Relaxed structures: Pb(111) on LaInO3(100) (orthorhombic perovskite structure)

The metal film is strained to fit the substrate, and the learned potential PET-MAD placed it. DFT then relaxed the substrate's upper half and the film's two nearest planes, with the rest of the film rigid.

The interface (24 In, 24 La, 72 O and 56 Pb atoms), relaxed in r2SCAN+rVV10:
176
Lattice="0 5.7177 0 -24.6573 0 0 0 0 33.115" pbc="T T F"
O -24.517 1.949 5.5
O -20.692 1.949 5.5
O -16.298 1.949 5.5
O -12.473 1.949 5.5
O -8.079 1.949 5.5
O -4.254 1.949 5.5
O -22.604 5.07 6.036
O -14.385 5.07 6.036
O -6.166 5.07 6.036
La -18.495 2.728 6.146
La -10.276 2.728 6.146
La -2.057 2.728 6.146
In -24.543 0.088 6.436
In -20.666 0.088 6.436
In -16.324 0.088 6.436
In -12.447 0.088 6.436
In -8.105 0.088 6.436
In -4.227 0.088 6.436
O -18.495 0.398 6.503
O -10.276 0.398 6.503
O -2.057 0.398 6.503
La -22.605 2.8 6.546
La -14.386 2.8 6.546
La -6.167 2.8 6.546
O -20.07 4.03 7.494
O -16.919 4.03 7.493
O -11.851 4.03 7.494
O -8.699 4.03 7.493
O -3.632 4.03 7.494
O -0.48 4.03 7.493
O -24.195 1.063 8.28
O -21.009 1.062 8.282
O -15.976 1.063 8.28
O -12.79 1.062 8.282
O -7.757 1.063 8.28
O -4.57 1.062 8.282
O -22.603 3.534 9.017
O -14.384 3.534 9.017
O -6.165 3.534 9.017
La -18.495 5.594 8.975
La -10.276 5.594 8.975
La -2.056 5.594 8.975
In -24.623 2.884 9.303
In -20.584 2.883 9.303
In -16.404 2.884 9.303
In -12.365 2.883 9.303
In -8.184 2.884 9.303
In -4.146 2.883 9.303
O -18.493 2.26 9.425
O -10.274 2.26 9.425
O -2.055 2.26 9.425
La -22.603 0.092 9.751
La -14.384 0.092 9.751
La -6.165 0.092 9.751
O -20.06 4.599 10.513
O -16.926 4.599 10.513
O -11.841 4.599 10.513
O -8.707 4.599 10.513
O -3.622 4.599 10.513
O -0.487 4.599 10.513
O -24.177 1.757 11.133
O -21.007 1.762 11.141
O -15.975 1.76 11.138
O -12.805 1.756 11.134
O -7.755 1.766 11.16
O -4.577 1.765 11.158
La -18.495 2.959 11.927
La -10.253 2.963 11.938
La -2.07 2.963 11.94
O -6.164 5.101 12.136
O -22.595 5.121 12.167
O -14.387 5.122 12.171
In -20.518 0.015 12.313
In -16.468 0.015 12.311
In -12.3 0.022 12.305
In -8.225 0.014 12.339
In -4.1 0.015 12.337
In -0.024 0.022 12.304
O -18.492 0.669 12.571
O -10.264 0.663 12.568
O -2.06 0.662 12.561
La -22.6 2.758 12.646
La -14.385 2.758 12.642
La -6.162 2.755 12.69
O -16.934 3.969 13.45
O -11.848 3.979 13.437
O -0.472 3.979 13.435
O -20.047 3.97 13.454
O -8.696 3.959 13.456
O -3.633 3.959 13.451
O -24.164 1.177 14.105
O -21.001 1.163 14.111
O -15.981 1.163 14.109
O -12.815 1.173 14.105
O -7.703 1.153 14.158
O -4.622 1.154 14.155
O -22.585 3.362 15.021
O -14.395 3.357 15.019
La -18.491 5.643 14.962
La -10.315 5.654 14.956
La -2 5.657 14.951
O -6.16 3.445 15.07
In -20.476 2.896 15.295
In -16.506 2.898 15.289
In -12.269 2.921 15.278
In -8.288 2.907 15.324
In -4.03 2.91 15.32
In -0.054 2.926 15.285
O -2.032 2.219 15.448
La -22.592 5.667 15.427
La -14.392 5.664 15.419
O -10.291 2.217 15.469
O -18.489 2.208 15.569
La -6.156 5.698 15.572
O -20.327 4.812 16.222
O -16.643 4.812 16.218
O -12.19 4.823 16.231
O -0.133 4.829 16.234
O -8.53 4.816 16.257
O -3.776 4.814 16.26
Pb -11.29 1.923 18.431
Pb -7.768 1.909 18.422
Pb -4.441 1.889 18.416
Pb -0.888 1.901 18.419
Pb -22.003 2.005 18.385
Pb -14.847 2.014 18.394
Pb -18.427 1.995 18.504
Pb -2.866 4.729 18.467
Pb -9.347 4.754 18.488
Pb -23.979 4.753 18.647
Pb -20.243 4.833 18.565
Pb -16.644 4.837 18.565
Pb -12.886 4.771 18.612
Pb -6.098 4.729 19.184
Pb -23.653 1.882 21.204
Pb -13.16 1.887 21.232
Pb -20.178 1.884 21.347
Pb -16.638 1.886 21.34
Pb -9.596 1.896 21.273
Pb -6.074 1.88 21.299
Pb -2.551 1.892 21.259
Pb -21.963 4.737 21.939
Pb -18.41 4.741 21.888
Pb -14.863 4.739 21.947
Pb -11.362 4.748 21.863
Pb -7.869 4.743 21.945
Pb -4.269 4.738 21.938
Pb -0.786 4.74 21.856
Pb -21.925 1.004 24.668
Pb -18.402 1.004 24.668
Pb -14.88 1.004 24.668
Pb -11.357 1.004 24.668
Pb -7.835 1.004 24.668
Pb -4.312 1.004 24.668
Pb -0.79 1.004 24.668
Pb -23.686 3.863 24.668
Pb -20.163 3.863 24.668
Pb -16.641 3.863 24.668
Pb -13.118 3.863 24.668
Pb -9.596 3.863 24.668
Pb -6.073 3.863 24.668
Pb -2.551 3.863 24.668
Pb -23.686 0.052 27.528
Pb -20.163 0.052 27.528
Pb -16.641 0.052 27.528
Pb -13.118 0.052 27.528
Pb -9.596 0.052 27.528
Pb -6.073 0.052 27.528
Pb -2.551 0.052 27.528
Pb -21.925 2.91 27.528
Pb -18.402 2.91 27.528
Pb -14.88 2.91 27.528
Pb -11.357 2.91 27.528
Pb -7.835 2.91 27.528
Pb -4.312 2.91 27.528
Pb -0.79 2.91 27.528

The strained film alone (56 Pb atoms), relaxed in r2SCAN+rVV10:
56
Lattice="0 5.7177 0 -24.6573 0 0 0 0 33.115" pbc="T T F"
Pb -7.845 2.026 18.474
Pb -4.306 2.029 18.463
Pb -21.928 2.071 18.513
Pb -18.404 2.097 18.54
Pb -14.88 2.084 18.525
Pb -11.352 2.068 18.503
Pb -0.801 2.065 18.488
Pb -23.682 4.916 18.943
Pb -20.176 4.928 18.9
Pb -16.64 4.934 18.904
Pb -13.118 4.922 18.907
Pb -9.604 4.88 18.939
Pb -6.073 4.855 18.911
Pb -2.547 4.88 18.914
Pb -23.709 1.778 21.334
Pb -13.107 1.78 21.344
Pb -9.582 1.794 21.334
Pb -6.072 1.811 21.302
Pb -2.566 1.794 21.321
Pb -20.179 1.768 21.356
Pb -16.641 1.768 21.36
Pb -21.943 4.612 21.804
Pb -18.41 4.61 21.807
Pb -14.88 4.613 21.81
Pb -11.351 4.629 21.799
Pb -7.829 4.639 21.813
Pb -4.324 4.641 21.815
Pb -0.809 4.63 21.815
Pb -21.925 1.004 24.668
Pb -18.402 1.004 24.668
Pb -14.88 1.004 24.668
Pb -11.357 1.004 24.668
Pb -7.835 1.004 24.668
Pb -4.312 1.004 24.668
Pb -0.79 1.004 24.668
Pb -23.686 3.863 24.668
Pb -20.163 3.863 24.668
Pb -16.641 3.863 24.668
Pb -13.118 3.863 24.668
Pb -9.596 3.863 24.668
Pb -6.073 3.863 24.668
Pb -2.551 3.863 24.668
Pb -23.686 0.052 27.528
Pb -20.163 0.052 27.528
Pb -16.641 0.052 27.528
Pb -13.118 0.052 27.528
Pb -9.596 0.052 27.528
Pb -6.073 0.052 27.528
Pb -2.551 0.052 27.528
Pb -21.925 2.91 27.528
Pb -18.402 2.91 27.528
Pb -14.88 2.91 27.528
Pb -11.357 2.91 27.528
Pb -7.835 2.91 27.528
Pb -4.312 2.91 27.528
Pb -0.79 2.91 27.528

The substrate's slab alone (24 In, 24 La and 72 O atoms), relaxed in r2SCAN+rVV10:
120
Lattice="0 5.7177 0 -24.6573 0 0 0 0 33.115" pbc="T T F"
O -24.517 1.949 5.5
O -20.692 1.949 5.5
O -16.298 1.949 5.5
O -12.473 1.949 5.5
O -8.079 1.949 5.5
O -4.254 1.949 5.5
O -22.604 5.07 6.036
O -14.385 5.07 6.036
O -6.166 5.07 6.036
La -18.495 2.728 6.146
La -10.276 2.728 6.146
La -2.057 2.728 6.146
In -24.543 0.088 6.436
In -20.666 0.088 6.436
In -16.324 0.088 6.436
In -12.447 0.088 6.436
In -8.105 0.088 6.436
In -4.227 0.088 6.436
O -18.495 0.398 6.503
O -10.276 0.398 6.503
O -2.057 0.398 6.503
La -22.605 2.8 6.546
La -14.386 2.8 6.546
La -6.167 2.8 6.546
O -20.07 4.03 7.494
O -16.919 4.03 7.493
O -11.851 4.03 7.494
O -8.699 4.03 7.493
O -3.632 4.03 7.494
O -0.48 4.03 7.493
O -24.195 1.063 8.28
O -21.009 1.062 8.282
O -15.976 1.063 8.28
O -12.79 1.062 8.282
O -7.757 1.063 8.28
O -4.57 1.062 8.282
O -22.603 3.534 9.017
O -14.384 3.534 9.017
O -6.165 3.534 9.017
La -18.495 5.594 8.975
La -10.276 5.594 8.975
La -2.056 5.594 8.975
In -24.623 2.884 9.303
In -20.584 2.883 9.303
In -16.404 2.884 9.303
In -12.365 2.883 9.303
In -8.184 2.884 9.303
In -4.146 2.883 9.303
O -18.493 2.26 9.425
O -10.274 2.26 9.425
O -2.055 2.26 9.425
La -22.603 0.092 9.751
La -14.384 0.092 9.751
La -6.165 0.092 9.751
O -20.06 4.599 10.513
O -16.926 4.599 10.513
O -11.841 4.599 10.513
O -8.707 4.599 10.513
O -3.622 4.599 10.513
O -0.487 4.599 10.513
O -24.17 1.74 11.127
O -21.035 1.74 11.127
O -15.951 1.74 11.127
O -12.816 1.74 11.127
O -7.732 1.74 11.127
O -4.597 1.74 11.127
La -18.494 2.95 11.89
La -10.274 2.95 11.89
La -2.055 2.95 11.89
O -22.603 5.118 12.215
O -14.384 5.118 12.215
O -6.165 5.118 12.215
In -20.513 0.024 12.337
In -16.474 0.024 12.337
In -12.294 0.024 12.337
In -8.255 0.024 12.337
In -4.075 0.024 12.337
In -0.036 0.024 12.337
O -18.494 0.674 12.623
O -10.275 0.674 12.623
O -2.056 0.674 12.623
La -22.605 2.735 12.666
La -14.386 2.735 12.666
La -6.167 2.735 12.666
O -20.084 3.923 13.36
O -16.898 3.92 13.357
O -11.865 3.923 13.36
O -8.678 3.92 13.357
O -3.646 3.923 13.36
O -0.459 3.92 13.357
O -24.18 1.171 14.145
O -21.029 1.171 14.146
O -15.961 1.171 14.145
O -12.81 1.171 14.146
O -7.742 1.171 14.145
O -4.59 1.171 14.146
O -22.605 3.256 15.138
O -14.386 3.256 15.138
O -6.167 3.256 15.138
La -18.497 5.659 15.092
La -10.278 5.659 15.092
La -2.059 5.659 15.092
In -20.434 2.947 15.204
In -16.557 2.947 15.203
In -12.215 2.947 15.204
In -8.338 2.947 15.203
In -3.996 2.947 15.204
In -0.119 2.947 15.203
La -22.605 5.587 15.493
La -14.386 5.587 15.493
La -6.167 5.587 15.493
O -18.496 2.211 15.603
O -10.277 2.211 15.603
O -2.057 2.211 15.603
O -20.409 4.809 16.14
O -16.584 4.808 16.139
O -12.19 4.809 16.14
O -8.364 4.808 16.139
O -3.97 4.809 16.14
O -0.145 4.808 16.139

The strained film alone (56 Pb atoms), relaxed in r2SCAN+rVV10:
56
Lattice="0 5.7177 0 -24.6573 0 0 0 0 33.115" pbc="T T F"
Pb -21.921 2.853 18.059
Pb -18.398 2.853 18.059
Pb -14.876 2.853 18.059
Pb -11.353 2.853 18.059
Pb -7.831 2.853 18.059
Pb -4.308 2.853 18.059
Pb -0.786 2.853 18.059
Pb -23.682 5.712 18.059
Pb -20.16 5.712 18.059
Pb -16.637 5.712 18.059
Pb -13.115 5.712 18.059
Pb -9.592 5.712 18.059
Pb -6.07 5.712 18.059
Pb -2.547 5.712 18.059
Pb -23.681 1.929 20.863
Pb -20.159 1.929 20.863
Pb -16.636 1.929 20.863
Pb -13.114 1.929 20.863
Pb -9.591 1.929 20.863
Pb -6.069 1.929 20.863
Pb -2.546 1.929 20.863
Pb -21.92 4.788 20.863
Pb -18.398 4.788 20.863
Pb -14.875 4.788 20.863
Pb -11.353 4.788 20.863
Pb -7.83 4.788 20.863
Pb -4.308 4.788 20.863
Pb -0.785 4.788 20.863
Pb -21.918 1.078 23.913
Pb -18.396 1.078 23.913
Pb -14.873 1.078 23.913
Pb -11.351 1.078 23.913
Pb -7.829 1.078 23.913
Pb -4.306 1.078 23.913
Pb -0.784 1.078 23.913
Pb -23.68 3.936 23.913
Pb -20.157 3.936 23.913
Pb -16.635 3.936 23.913
Pb -13.112 3.936 23.913
Pb -9.59 3.936 23.913
Pb -6.067 3.936 23.913
Pb -2.545 3.936 23.913
Pb -23.68 0.125 26.773
Pb -20.157 0.125 26.773
Pb -16.635 0.125 26.773
Pb -13.112 0.125 26.773
Pb -9.59 0.125 26.773
Pb -6.067 0.125 26.773
Pb -2.545 0.125 26.773
Pb -21.918 2.983 26.773
Pb -18.396 2.983 26.773
Pb -14.874 2.983 26.773
Pb -11.351 2.983 26.773
Pb -7.829 2.983 26.773
Pb -4.306 2.983 26.773
Pb -0.784 2.983 26.773
